Relaxed structures: K2InGaH4

In K2InGaH4, every K atom was replaced by Na, Rb or Cs. Each began in the structure of K2InGaH4, and the atoms and the lattice relaxed within its symmetry.

K2InGaH4 (Amm2), relaxed in r2SCAN (our DFT code):
{"group": "Amm2", "cell": {"a": 4.753, "b": 5.471, "c": 12.214}, "sites": [["Ga", "2a", 0, 0, 0.5559], ["H", "4d", 0, 0.2277, 0.6426], ["H", "4e", 0.5, 0.2471, 0.3521], ["In", "2b", 0.5, 0, 0.453], ["K", "2a", 0, 0, 0.8496], ["K", "2b", 0.5, 0, 0.152]]}

K2InGaH4 (Amm2), relaxed in PBEsol (our DFT code):
{"group": "Amm2", "cell": {"a": 4.725, "b": 5.387, "c": 12.126}, "sites": [["Ga", "2a", 0, 0, 0.5556], ["H", "4d", 0, 0.2322, 0.6435], ["H", "4e", 0.5, 0.2487, 0.8515], ["In", "2b", 0.5, 0, 0.4527], ["K", "2a", 0, 0, 0.8496], ["K", "2b", 0.5, 0, 0.1521]]}

K2InGaH4 (Amm2), relaxed in optB88-vdW (CP2K):
{"group": "Amm2", "cell": {"a": 4.805, "b": 5.442, "c": 12.231}, "sites": [["Ga", "2a", 0, 0, 0.5554], ["H", "4d", 0, 0.2321, 0.6444], ["H", "4e", 0.5, 0.2486, 0.8502], ["In", "2b", 0.5, 0, 0.4534], ["K", "2a", 0, 0, 0.8481], ["K", "2b", 0.5, 0, 0.1539]]}

Na2InGaH4 (Amm2), relaxed in PBEsol (our DFT code):
{"group": "Amm2", "cell": {"a": 4.568, "b": 4.916, "c": 11.231}, "sites": [["Ga", "2a", 0, 0, 0.5628], ["H", "4d", 0, 0.2464, 0.157], ["H", "4e", 0.5, 0.2289, 0.8375], ["In", "2b", 0.5, 0, 0.4474], ["Na", "2a", 0, 0, 0.8415], ["Na", "2b", 0.5, 0, 0.1592]]}

Na2InGaH4 (Amm2), relaxed in LDA (GPAW):
{"group": "Amm2", "cell": {"a": 4.499, "b": 4.801, "c": 10.964}, "sites": [["Ga", "2a", 0, 0, 0.5622], ["H", "4d", 0, 0.2373, 0.1606], ["H", "4e", 0.5, 0.224, 0.8356], ["In", "2b", 0.5, 0, 0.446], ["Na", "2a", 0, 0, 0.8421], ["Na", "2b", 0.5, 0, 0.1572]]}

Rb2InGaH4 (Amm2), relaxed in PBEsol (our DFT code):
{"group": "Amm2", "cell": {"a": 4.807, "b": 5.647, "c": 12.482}, "sites": [["Ga", "2a", 0, 0, 0.5527], ["H", "4d", 0, 0.2219, 0.6383], ["H", "4e", 0.5, 0.2408, 0.3569], ["In", "2b", 0.5, 0, 0.4552], ["Rb", "2a", 0, 0, 0.8517], ["Rb", "2b", 0.5, 0, 0.1499]]}

Rb2InGaH4 (Amm2), relaxed in LDA (GPAW):
{"group": "Amm2", "cell": {"a": 4.742, "b": 5.509, "c": 12.122}, "sites": [["Ga", "2a", 0, 0, 0.5521], ["H", "4d", 0, 0.2301, 0.6417], ["H", "4e", 0.5, 0.2453, 0.3549], ["In", "2b", 0.5, 0, 0.4541], ["Rb", "2a", 0, 0, 0.8527], ["Rb", "2b", 0.5, 0, 0.1478]]}

Rb2InGaH4 (Amm2), relaxed in optB88-vdW (CP2K):
{"group": "Amm2", "cell": {"a": 4.899, "b": 5.726, "c": 12.593}, "sites": [["Ga", "2a", 0, 0, 0.5533], ["H", "4d", 0, 0.2219, 0.6395], ["H", "4e", 0.5, 0.2405, 0.3555], ["In", "2b", 0.5, 0, 0.4559], ["Rb", "2a", 0, 0, 0.85], ["Rb", "2b", 0.5, 0, 0.1509]]}

Cs2InGaH4 (Amm2), relaxed in PBEsol (our DFT code):
{"group": "Amm2", "cell": {"a": 4.9, "b": 5.976, "c": 12.825}, "sites": [["Cs", "2a", 0, 0, 0.854], ["Cs", "2b", 0.5, 0, 0.1471], ["Ga", "2a", 0, 0, 0.5499], ["H", "4d", 0, 0.2101, 0.6331], ["H", "4e", 0.5, 0.2284, 0.3624], ["In", "2b", 0.5, 0, 0.458]]}

Cs2InGaH4 (Amm2), relaxed in LDA (GPAW):
{"group": "Amm2", "cell": {"a": 4.836, "b": 5.885, "c": 12.4}, "sites": [["Cs", "2a", 0, 0, 0.8566], ["Cs", "2b", 0.5, 0, 0.1438], ["Ga", "2a", 0, 0, 0.5492], ["H", "4d", 0, 0.2161, 0.6366], ["H", "4e", 0.5, 0.2307, 0.3602], ["In", "2b", 0.5, 0, 0.4569]]}

Rb2InGaH4 (Amm2), held on the lattice of K2InGaH4, relaxed in r2SCAN (our DFT code):
{"group": "Amm2", "cell": {"a": 4.753, "b": 5.471, "c": 12.213}, "sites": [["Ga", "2a", 0, 0, 0.5546], ["H", "4d", 0, 0.2269, 0.6404], ["H", "4e", 0.5, 0.2462, 0.3542], ["In", "2b", 0.5, 0, 0.4538], ["Rb", "2a", 0, 0, 0.8539], ["Rb", "2b", 0.5, 0, 0.1486]]}

Rb2InGaH4 (Amm2), held on the lattice of K2InGaH4, relaxed in PBEsol (our DFT code):
{"group": "Amm2", "cell": {"a": 4.725, "b": 5.388, "c": 12.126}, "sites": [["Ga", "2a", 0, 0, 0.5544], ["H", "4d", 0, 0.2314, 0.6414], ["H", "4e", 0.5, 0.2496, 0.8535], ["In", "2b", 0.5, 0, 0.4535], ["Rb", "2a", 0, 0, 0.8535], ["Rb", "2b", 0.5, 0, 0.1489]]}

Rb2InGaH4 (Amm2), held on the lattice of K2InGaH4, relaxed in LDA (GPAW):
{"group": "Amm2", "cell": {"a": 4.653, "b": 5.228, "c": 11.769}, "sites": [["Ga", "2a", 0, 0, 0.5538], ["H", "4d", 0, 0.2411, 0.645], ["H", "4e", 0.5, 0.2437, 0.8512], ["In", "2b", 0.5, 0, 0.4521], ["Rb", "2a", 0, 0, 0.8548], ["Rb", "2b", 0.5, 0, 0.1469]]}

Rb2InGaH4 (Amm2), held on the lattice of K2InGaH4, relaxed in optB88-vdW (CP2K):
{"group": "Amm2", "cell": {"a": 4.804, "b": 5.444, "c": 12.239}, "sites": [["Ga", "2a", 0, 0, 0.5546], ["H", "4d", 0, 0.2312, 0.6423], ["H", "4e", 0.5, 0.25, 0.3522], ["In", "2b", 0.5, 0, 0.4542], ["Rb", "2a", 0, 0, 0.8525], ["Rb", "2b", 0.5, 0, 0.1499]]}
